Relaxed surfaces of CaPd3Cu2 (P6/mmm)

Miller indices refer to the conventional cell with roughly a = 5.3 Å, c = 4.1 Å. A slab's termination, or an adsorbate's site, needn't be the most stable one. Unless it was free, the lattice is the bulk crystal's, which may come from another functional.

A (0001) slab (4 Ca, 8 Cu and 12 Pd atoms), relaxed in r2SCAN with the first 12 atoms held:
24
Lattice="5.3454 0 0 -2.6727 4.6293 0 0 0 29.2788" pbc="T T F"
Pd 2.673 0 11.584
Pd -1.336 2.315 11.584
Pd 1.336 2.315 11.584
Ca 0 0 13.621
Cu 2.673 1.543 13.621
Cu 0 3.086 13.621
Pd 2.673 0 15.658
Pd -1.336 2.315 15.658
Pd 1.336 2.315 15.658
Ca 0 0 17.695
Cu 2.673 1.543 17.695
Cu 0 3.086 17.695
Pd 2.673 0 7.544
Pd -1.336 2.315 7.544
Pd 1.336 2.315 7.544
Ca 0 0 9.283
Cu 2.673 1.543 9.553
Cu 0 3.086 9.553
Pd 2.673 0 19.763
Pd -1.336 2.315 19.763
Pd 1.336 2.315 19.763
Ca 0 0 21.351
Cu 2.673 1.543 21.794
Cu 0 3.086 21.794

A (11-21) slab (10 Ca, 20 Cu and 30 Pd atoms), relaxed in r2SCAN with the first 14 atoms held:
60
Lattice="6.7209 0 0 -0.6875 13.4242 0 0 0 26.1936" pbc="T T F"
Pd 4.423 2.183 11.979
Pd 4.08 8.895 11.979
Pd 2.298 1.01 13.097
Cu 0 2.129 13.097
Ca 2.126 4.366 13.097
Pd 5.486 4.366 13.097
Cu 4.251 6.603 13.097
Pd 1.954 7.722 13.097
Cu -0.344 8.841 13.097
Ca 1.782 11.078 13.097
Pd 5.142 11.078 13.097
Cu 3.908 13.315 13.097
Pd -0.172 6.549 14.214
Pd -0.516 13.261 14.214
Pd 6.512 0.188 7.521
Cu -0.564 11.384 8.631
Pd 0.845 2.266 8.678
Cu -0.198 4.776 8.749
Pd 4.261 5.859 8.656
Cu 1.622 6.696 8.73
Pd 0.408 8.878 8.665
Pd 3.814 12.452 8.688
Cu 1.329 13.376 8.651
Ca 4.42 2.169 8.868
Ca 3.997 8.991 8.922
Pd 2.139 4.418 9.621
Pd 1.718 11.078 9.66
Cu 4.359 4.488 10.807
Cu 1.739 8.848 10.836
Cu 2.14 2.2 10.853
Pd -0.1 3.383 10.878
Pd 3.027 6.667 10.861
Pd -0.499 10.081 10.851
Cu 3.936 11.211 10.887
Ca -0.671 13.407 10.879
Pd 2.627 13.379 10.865
Ca 6.372 6.716 10.977
Ca 4.6 2.016 15.217
Pd 1.224 2.065 15.332
Pd 4.352 5.349 15.315
Cu 2.112 6.531 15.341
Ca 4.235 8.749 15.314
Pd 0.937 8.777 15.328
Cu -0.372 10.945 15.306
Pd 4.063 12.075 15.343
Cu -0.108 4.244 15.386
Cu 1.825 13.308 15.358
Pd 1.846 11.078 16.534
Pd 2.113 4.314 16.572
Ca -0.169 6.563 17.326
Ca -0.433 13.165 17.272
Cu 4.45 3.956 17.444
Cu 2.63 2.036 17.464
Pd -0.009 2.873 17.538
Pd 3.406 6.466 17.515
Cu 2.235 8.78 17.542
Pd -0.25 9.704 17.506
Pd 3.156 13.278 17.529
Cu 4.128 10.772 17.563
Pd 4.46 8.543 18.672

A (20-21) slab (12 Ca, 24 Cu and 36 Pd atoms), relaxed in r2SCAN with the first 26 atoms held:
72
Lattice="9.7448 0 0 -2.9322 10.2809 0 0 0 27.095" pbc="T T F"
Ca 6.813 1.943 11.535
Ca 5.347 7.083 11.535
Cu 1.94 0.553 12.206
Cu 0.474 5.694 12.206
Pd 3.643 2.429 12.541
Pd 2.91 4.999 12.541
Pd 7.783 4.999 12.541
Pd 2.177 7.569 12.541
Pd 1.444 10.139 12.541
Pd 6.317 10.139 12.541
Cu 5.347 4.304 12.877
Cu 3.88 9.445 12.877
Ca 0.474 2.915 13.547
Ca -0.992 8.055 13.547
Cu 5.347 1.525 14.218
Cu 3.88 6.665 14.218
Pd 2.91 0.83 14.554
Pd 7.783 0.83 14.554
Pd 7.05 3.4 14.554
Pd 1.444 5.97 14.554
Pd 6.317 5.97 14.554
Pd 5.584 8.541 14.554
Cu 0.474 0.135 14.889
Cu -0.992 5.276 14.889
Ca 3.88 3.886 15.56
Ca 2.414 9.026 15.56
Ca 6.784 10.271 7.954
Cu 1.945 8.912 8.269
Pd 0.931 2.926 8.439
Cu 3.26 3.702 8.414
Pd 5.702 2.988 8.518
Pd 4.951 5.622 8.527
Pd -0.476 8.315 8.486
Pd 6.623 0.521 8.559
Pd 4.446 8.202 8.56
Cu 8.147 2.519 8.928
Cu 6.817 7.303 8.888
Ca 3.529 0.98 9.654
Ca 2.043 6.174 9.675
Cu 6.931 4.75 9.919
Cu 5.29 9.86 10.294
Pd 0.225 1.463 10.521
Pd -0.415 4.046 10.523
Pd -1.161 6.61 10.514
Pd -1.994 9.143 10.512
Pd 2.905 9.162 10.541
Pd 4.468 4.057 10.59
Cu 2.024 3.327 10.737
Cu 0.476 8.511 10.828
Cu 8.751 2.458 16.267
Cu 7.203 7.642 16.358
Pd 4.759 6.913 16.505
Pd 1.477 1.826 16.583
Pd 6.322 1.808 16.554
Pd 0.644 4.36 16.581
Pd -0.103 6.923 16.572
Pd -0.742 9.506 16.574
Cu 3.937 1.109 16.801
Cu 2.296 6.219 17.176
Ca 7.184 4.796 17.42
Ca 5.698 9.99 17.441
Cu 2.411 3.666 18.207
Cu 1.08 8.451 18.167
Pd 5.536 0.167 18.536
Pd 4.781 2.767 18.535
Pd -0.042 2.654 18.609
Pd 4.276 5.347 18.568
Pd 3.525 7.982 18.577
Cu 5.967 7.267 18.681
Pd -1.449 8.043 18.656
Cu 7.282 2.057 18.826
Ca 2.443 0.698 19.141

A (10-10) slab (3 Ca, 6 Cu and 9 Pd atoms), relaxed in r2SCAN with the first 6 atoms held:
18
Lattice="4.074 0 0 0 5.3454 0 0 0 27.3647" pbc="T T F"
Pd 2.037 0 12.139
Ca 0 2.673 12.139
Cu 0 0 13.682
Pd 2.037 1.336 14.454
Pd 2.037 4.009 14.454
Cu 0 2.673 15.225
Pd 2.037 2.673 7.44
Ca 0 0 7.799
Cu 0 2.673 9.002
Pd 2.037 1.336 9.786
Pd 2.037 4.009 9.786
Cu 0 0 10.666
Ca 0 0 16.723
Pd 2.037 2.673 16.77
Cu 0 2.673 18.456
Pd 2.037 1.323 19.061
Pd 2.037 4.022 19.061
Cu 0 0 19.545

A (21-31) slab (7 Ca, 14 Cu and 21 Pd atoms), relaxed in r2SCAN with the first 14 atoms held:
42
Lattice="6.7209 0 0 2.8132 9.3299 0 0 0 25.738" pbc="T T F"
Pd 2.641 6.072 10.993
Cu 7.065 4.985 11.261
Ca 2.469 2.813 11.797
Pd 5.83 2.813 11.797
Pd 7.237 7.478 11.797
Cu 4.595 0.641 12.333
Pd 5.111 8.885 12.601
Cu 2.813 7.799 12.869
Pd 6.893 0.961 13.405
Ca 4.939 5.626 13.405
Pd 8.299 5.626 13.405
Cu 7.065 3.454 13.941
Pd 4.767 2.368 14.209
Cu 2.469 1.282 14.477
Pd 4.487 0.194 7.835
Cu 6.774 1.185 7.959
Cu 4.745 8.794 8.205
Pd 2.429 1.884 8.512
Pd 3.589 6.647 8.574
Ca 7.162 6.644 8.823
Cu 2.593 4.314 9.108
Cu 4.768 2.199 9.44
Pd 7.072 3.249 9.431
Pd 4.855 4.725 10.076
Pd 3.392 0.066 10.216
Ca 9.529 9.326 10.408
Cu 4.924 7.219 10.664
Pd 2.648 3.781 15.048
Ca 7.39 8.45 15.016
Pd 4.103 8.451 15.036
Cu 2.789 6.345 15.432
Pd 7.222 5.219 15.812
Cu 5.004 3.986 16.113
Ca 6.976 1.764 16.518
Pd 3.66 1.846 16.635
Pd 4.988 6.455 16.68
Cu 5.37 8.905 17.234
Pd 2.877 8.005 17.342
Cu 7.232 7.026 17.696
Ca 2.723 4.79 17.827
Pd 4.806 0.123 18.206
Pd 6.318 4.627 18.206

A (11-21) slab (5 Ca, 10 Cu and 15 Pd atoms), relaxed in r2SCAN with the first 12 atoms held:
30
Lattice="6.7209 0 0 0.3437 6.7121 0 0 0 25.0762" pbc="T T F"
Pd 0.172 0.163 10.862
Cu 2.469 0.218 11.979
Pd 4.767 1.336 11.979
Cu 0.344 2.455 11.979
Pd 1.578 4.692 11.979
Ca 4.939 4.692 11.979
Pd 2.641 2.51 13.097
Ca 0.344 0.327 14.214
Pd 3.704 0.327 14.214
Cu 4.939 2.564 14.214
Pd 0.516 3.683 14.214
Cu 2.813 4.801 14.214
Pd 3.244 0.175 7.547
Pd 0.341 3.231 7.547
Cu 4.424 2.386 7.621
Cu 2.609 4.296 7.621
Ca 0.139 0.132 7.827
Pd 4.94 4.694 8.491
Cu 4.578 0.207 9.713
Cu 0.441 4.562 9.713
Pd 5.814 2.415 9.752
Pd 2.709 5.683 9.752
Ca 2.481 2.358 9.873
Pd 5.04 4.789 15.376
Ca 2.688 2.554 16.237
Cu 5.046 0.331 16.434
Pd 6.226 2.616 16.402
Cu 0.589 5.023 16.434
Pd 2.931 6.084 16.402
Pd 0.569 0.541 17.538

A (30-31) slab (16 Ca, 32 Cu and 48 Pd atoms), relaxed in r2SCAN with the first 26 atoms held:
96
Lattice="10.6908 0 0 2.6727 13.0692 0 0 0 26.5644" pbc="T T F"
Pd 2.673 9.525 11.839
Pd 8.018 9.525 11.839
Cu 5.345 2.717 12.561
Cu 10.691 2.717 12.561
Pd 1.336 4.895 12.561
Pd 4.009 4.895 12.561
Pd 6.682 4.895 12.561
Pd 9.354 4.895 12.561
Cu 2.673 7.073 12.561
Cu 8.018 7.073 12.561
Ca 5.345 11.429 12.561
Ca 10.691 11.429 12.561
Pd 5.345 0.265 13.282
Pd 10.691 0.265 13.282
Ca 2.673 2.17 14.004
Ca 8.018 2.17 14.004
Cu 5.345 6.526 14.004
Cu 10.691 6.526 14.004
Pd 4.009 8.705 14.004
Pd 6.682 8.705 14.004
Pd 9.354 8.705 14.004
Pd 12.027 8.705 14.004
Cu 2.673 10.883 14.004
Cu 8.018 10.883 14.004
Pd 5.345 4.075 14.725
Pd 10.691 4.075 14.725
Pd 10.685 11.377 7.606
Pd 4.036 6.402 8.239
Pd 6.657 6.382 8.246
Pd 9.375 6.469 8.278
Pd 11.996 6.516 8.294
Cu 10.651 8.71 8.28
Cu 2.629 4.303 8.417
Cu 8.038 4.251 8.467
Ca 8.12 12.986 8.544
Ca 13.274 12.998 8.547
Cu 5.352 8.554 8.587
Pd 8.022 1.806 8.824
Pd 2.666 1.884 8.851
Cu 2.79 8.247 9.446
Cu 7.928 8.253 9.408
Pd 12.037 10.34 9.668
Pd 4.038 10.432 9.709
Pd 6.658 10.428 9.704
Pd 9.346 10.363 9.687
Cu 5.351 12.542 9.69
Ca 5.326 4.028 9.802
Ca 10.697 4.056 9.82
Cu 10.705 12.497 9.83
Pd 2.681 5.811 10.435
Pd 8.014 5.823 10.44
Cu 8.013 3.331 10.942
Cu 2.664 3.315 10.993
Pd 1.331 1.114 11.067
Pd 4.011 1.124 11.068
Pd 6.686 1.142 11.097
Pd 9.347 1.151 11.105
Ca 10.692 7.675 11.069
Ca 5.352 7.618 11.208
Cu 2.632 11.977 11.182
Cu 8.04 11.98 11.189
Cu 5.386 1.623 15.382
Cu 10.669 1.62 15.375
Ca 2.666 5.981 15.356
Ca 8.017 5.925 15.496
Pd 9.362 12.449 15.459
Pd 4.008 12.476 15.497
Pd 6.688 12.485 15.498
Pd 12.023 12.458 15.467
Cu 5.354 10.284 15.571
Cu 10.696 10.269 15.622
Pd 5.337 7.788 16.129
Pd 10.695 7.776 16.124
Cu 8.004 1.103 16.735
Ca 8.012 9.543 16.745
Ca 2.692 9.572 16.762
Cu 2.667 1.058 16.875
Pd 1.36 3.172 16.86
Pd 3.98 3.167 16.856
Pd 9.363 3.237 16.877
Pd 6.672 3.26 16.896
Cu 5.228 5.353 17.118
Cu 10.781 5.347 17.156
Pd 5.352 11.716 17.714
Pd 10.687 11.794 17.74
Ca 5.435 0.602 18.017
Ca 10.589 0.613 18.02
Cu 2.666 5.046 17.977
Cu 5.389 9.296 18.147
Cu 10.671 9.348 18.097
Cu 8.058 4.889 18.284
Pd 6.713 7.083 18.27
Pd 9.334 7.13 18.286
Pd 3.982 7.198 18.326
Pd 12.052 7.218 18.319
Pd 8.024 2.222 18.959

A (10-11) slab (5 Ca, 10 Cu and 15 Pd atoms), relaxed in r2SCAN with the first 11 atoms held:
30
Lattice="5.3454 0 0 2.6727 6.1666 0 0 0 29.2921" pbc="T T F"
Ca 5.345 2.691 12.607
Pd 4.009 5.775 12.607
Pd 6.682 5.775 12.607
Cu 2.673 1.533 13.627
Pd 2.673 4.037 14.136
Cu 5.345 0.375 14.646
Pd 1.336 2.3 15.665
Pd 4.009 2.3 15.665
Ca 5.345 5.383 15.665
Cu 2.673 4.224 16.685
Pd 5.345 0.562 17.195
Cu 5.345 2.218 7.679
Pd 5.345 4.922 8.097
Cu 2.673 1.232 8.453
Pd 4.003 3.102 9.569
Pd 6.688 3.102 9.569
Ca 2.673 6.116 9.621
Cu 5.345 5.011 10.582
Pd 2.673 1.336 11.056
Cu 2.673 3.833 11.614
Cu 5.345 3.051 17.733
Ca 2.673 1.88 18.688
Pd 4.008 4.985 18.722
Pd 6.683 4.985 18.722
Cu 5.345 0.781 19.734
Pd 5.345 3.307 20.315
Cu 5.345 5.852 20.708
Ca 2.673 4.444 21.425
Pd 1.352 1.531 21.73
Pd 3.994 1.531 21.73

A (21-30) slab (12 Ca, 24 Cu and 36 Pd atoms), relaxed in r2SCAN with the first 28 atoms held:
72
Lattice="8.1479 0 0 0 14.1427 0 0 0 25.5182" pbc="T T F"
Pd 2.037 3.031 11.009
Pd 6.111 3.031 11.009
Ca 0 10.102 11.009
Ca 4.074 10.102 11.009
Cu 0 7.071 11.593
Cu 4.074 7.071 11.593
Pd 2.037 5.556 11.884
Pd 6.111 5.556 11.884
Pd 2.037 12.627 11.884
Pd 6.111 12.627 11.884
Cu 0 4.041 12.176
Cu 4.074 4.041 12.176
Ca 0 1.01 12.759
Ca 4.074 1.01 12.759
Pd 2.037 8.082 12.759
Pd 6.111 8.082 12.759
Cu 0 12.122 13.342
Cu 4.074 12.122 13.342
Pd 2.037 3.536 13.634
Pd 6.111 3.536 13.634
Pd 2.037 10.607 13.634
Pd 6.111 10.607 13.634
Cu 0 9.092 13.926
Cu 4.074 9.092 13.926
Ca 0 6.061 14.509
Ca 4.074 6.061 14.509
Pd 2.037 13.132 14.509
Pd 6.111 13.132 14.509
Pd 2.002 6.837 7.692
Ca 8.136 14.051 7.966
Cu 0.002 10.691 8.149
Pd 2.235 9.554 8.347
Pd 1.956 2.723 8.389
Pd 6.192 2.654 8.39
Cu 4.075 11.305 8.423
Pd 5.926 9.571 8.455
Cu 0.007 8.246 8.61
Cu 4.08 7.898 8.766
Pd 1.83 12.04 9.258
Pd 6.322 12.064 9.257
Ca 3.969 4.988 9.408
Ca 0.071 5.079 9.379
Cu 4.071 1.984 9.684
Cu 0.002 2.074 9.875
Pd 2.03 0.514 10.062
Pd 6.112 0.513 10.095
Pd 6.171 7.509 10.069
Pd 1.991 7.604 10.17
Cu 4.07 13.09 10.175
Cu 0.004 13.204 10.617
Cu 4.078 2.959 14.901
Cu 8.144 3.073 15.343
Pd 6.065 8.559 15.349
Pd 2.038 1.508 15.423
Pd 2.097 8.655 15.449
Pd 6.104 1.506 15.456
Cu 4.075 14.089 15.644
Cu 8.145 0.037 15.834
Ca 4.145 11.084 16.139
Ca 8.043 11.175 16.11
Pd 2.248 4.099 16.262
Pd 5.904 4.123 16.26
Cu 0.006 8.265 16.753
Cu 4.081 7.917 16.909
Cu 0.001 4.858 17.096
Pd 1.852 6.592 17.063
Pd 6.03 13.44 17.129
Pd 2.118 13.509 17.128
Pd 6.309 6.609 17.172
Cu 4.076 5.472 17.37
Ca 4.062 2.112 17.552
Pd 6.076 9.326 17.826

A (21-32) slab (16 Ca, 32 Cu and 48 Pd atoms), relaxed in r2SCAN with the first 32 atoms held:
96
Lattice="6.7209 0 0 -3.157 22.6023 0 0 0 25.6382" pbc="T T F"
Cu 1.782 6.244 11.049
Cu 3.564 17.546 11.049
Pd 0.547 8.438 11.492
Ca 3.908 8.438 11.492
Ca -1.031 19.739 11.492
Pd 2.329 19.739 11.492
Cu -0.687 10.631 11.934
Cu 1.094 21.932 11.934
Pd 1.954 0.426 12.155
Pd -0.516 6.077 12.155
Pd 3.736 11.727 12.155
Pd 1.266 17.378 12.155
Cu 6.377 1.523 12.377
Cu 1.438 12.824 12.377
Ca 1.782 3.716 12.819
Pd 5.142 3.716 12.819
Pd 0.203 15.017 12.819
Ca 3.564 15.017 12.819
Cu 3.908 5.909 13.262
Cu -1.031 17.21 13.262
Pd 4.08 1.355 13.483
Pd 1.61 7.006 13.483
Pd -0.859 12.656 13.483
Pd 3.392 18.307 13.483
Cu -0.687 8.102 13.704
Cu 1.094 19.404 13.704
Ca 1.438 10.296 14.146
Pd 4.799 10.296 14.146
Pd -0.14 21.597 14.146
Ca 3.22 21.597 14.146
Cu 1.782 1.188 14.589
Cu 3.564 12.489 14.589
Pd 3.478 0.246 7.691
Ca 6.673 0.094 7.937
Cu 2.271 2.361 8.036
Pd -0.362 3.132 8.182
Pd 4.114 8.927 8.206
Cu 4.104 13.528 8.179
Pd 1.517 14.576 8.213
Pd -0.889 20.375 8.185
Cu 4.099 4.192 8.443
Cu -0.785 15.437 8.501
Pd -1.771 17.93 8.845
Pd 3.086 6.634 8.895
Ca 1.303 17.912 9.044
Ca -0.506 6.682 9.093
Cu 1.868 8.85 9.31
Cu 3.638 19.996 9.341
Pd 1.764 4.36 9.391
Pd 3.639 15.635 9.449
Pd 1.323 21.108 9.447
Pd -0.57 9.825 9.542
Cu 3.841 11.023 9.566
Cu -0.944 22.279 9.79
Pd 0.918 1.886 10.163
Pd 2.693 13.204 10.2
Ca 4.227 1.858 10.276
Ca -0.643 13.099 10.308
Cu -0.425 4.028 10.572
Cu 1.372 15.348 10.584
Pd 4.021 5.094 10.829
Pd 1.586 10.835 10.815
Pd -0.896 16.434 10.842
Pd 3.406 22.09 10.829
Pd 6.242 2.3 14.796
Pd 3.76 7.898 14.823
Pd 1.324 13.639 14.809
Pd -1.217 19.245 14.81
Cu 3.974 3.385 15.054
Cu -0.95 14.705 15.066
Ca -0.732 5.634 15.331
Pd 2.653 5.529 15.439
Ca 1.119 16.875 15.362
Pd -2.293 16.847 15.476
Cu 3.133 19.057 15.848
Cu 1.505 7.71 16.072
Pd -0.805 8.908 16.097
Pd 1.707 3.098 16.189
Pd 3.582 14.373 16.247
Pd 0.865 20.227 16.191
Cu 3.478 9.883 16.328
Cu -1.449 21.34 16.297
Ca -0.869 12.051 16.545
Ca 4.043 0.821 16.594
Pd 2.26 12.099 16.743
Pd 0.396 0.803 16.793
Cu 6.131 3.296 17.137
Cu 1.247 14.541 17.195
Pd 3.829 4.158 17.425
Pd 1.232 9.806 17.432
Cu 1.242 5.205 17.459
Pd -1.013 15.601 17.457
Pd 3.078 20.961 17.453
Cu 3.075 16.372 17.602
Ca -1.327 18.639 17.701
Pd 1.868 18.487 17.947

A (20-21) slab (6 Ca, 12 Cu and 18 Pd atoms), relaxed in r2SCAN with the first 12 atoms held:
36
Lattice="5.3454 0 0 2.6727 9.3712 0 0 0 26.4242" pbc="T T F"
Ca 5.345 7.084 11.535
Cu 5.345 2.018 12.206
Pd 1.336 4.17 12.541
Pd 4.009 4.17 12.541
Pd 2.673 8.855 12.541
Cu 2.673 6.322 12.877
Ca 2.673 1.255 13.547
Cu 5.345 5.56 14.218
Pd 5.345 3.026 14.554
Pd 4.009 7.712 14.554
Pd 6.682 7.712 14.554
Cu 5.345 0.493 14.889
Ca 5.346 0.028 7.904
Cu 2.672 4.247 8.302
Pd 2.672 1.765 8.427
Pd 4.021 6.461 8.523
Pd 6.671 6.461 8.521
Cu 5.346 8.559 8.898
Ca 5.345 3.727 9.692
Cu 2.672 7.835 10.222
Pd 1.339 0.659 10.497
Pd 4.008 0.66 10.496
Pd 2.672 5.341 10.544
Cu 2.673 2.822 10.773
Ca 2.673 4.809 15.571
Cu 5.345 9.023 16.338
Pd 5.345 6.474 16.495
Pd 1.341 1.84 16.556
Pd 4.004 1.84 16.555
Cu 5.346 3.925 17.134
Ca 2.672 8.28 17.469
Cu 2.672 3.404 18.088
Pd 2.674 0.787 18.604
Pd 3.983 5.55 18.552
Pd 6.708 5.551 18.551
Cu 5.346 7.71 18.668

A (21-32) slab (8 Ca, 16 Cu and 24 Pd atoms), relaxed in r2SCAN with the first 19 atoms held:
48
Lattice="6.7209 0 0 1.782 11.3011 0 0 0 25.1958" pbc="T T F"
Cu 6.377 4.051 10.607
Pd 4.08 5.148 10.828
Pd 8.331 10.798 10.828
Cu 1.782 6.244 11.049
Ca 3.908 8.438 11.492
Pd 7.268 8.438 11.492
Cu 6.033 10.631 11.934
Pd 1.954 0.426 12.155
Pd 6.205 6.077 12.155
Cu 6.377 1.523 12.377
Ca 1.782 3.716 12.819
Pd 5.142 3.716 12.819
Cu 3.908 5.909 13.262
Pd 4.08 1.355 13.483
Pd 1.61 7.006 13.483
Cu 6.033 8.102 13.704
Pd 4.799 10.296 14.146
Ca 8.159 10.296 14.146
Cu 1.782 1.188 14.589
Pd 3.489 0.245 7.689
Ca 6.667 0.118 7.941
Cu 2.297 2.36 8.046
Pd 6.416 3.173 8.196
Pd 4.045 9.087 8.174
Cu 4.148 4.189 8.445
Pd 3.178 6.648 8.847
Ca 6.239 6.655 9.062
Cu 1.858 8.712 9.342
Pd 1.833 4.37 9.402
Pd 6.253 9.808 9.452
Cu 3.988 10.986 9.784
Pd 0.938 1.896 10.172
Ca 4.241 1.876 10.29
Pd 6.244 2.308 14.791
Pd 3.755 7.909 14.819
Cu 3.978 3.385 15.054
Ca 5.983 5.632 15.345
Pd 2.668 5.543 15.442
Cu 1.499 7.709 16.074
Pd 5.911 8.906 16.097
Pd 1.716 3.122 16.18
Cu 3.475 9.897 16.322
Ca 4.049 0.79 16.57
Pd 0.479 0.811 16.744
Cu 6.143 3.271 17.14
Pd 3.85 4.17 17.419
Pd 7.948 9.816 17.421
Cu 1.255 5.219 17.461
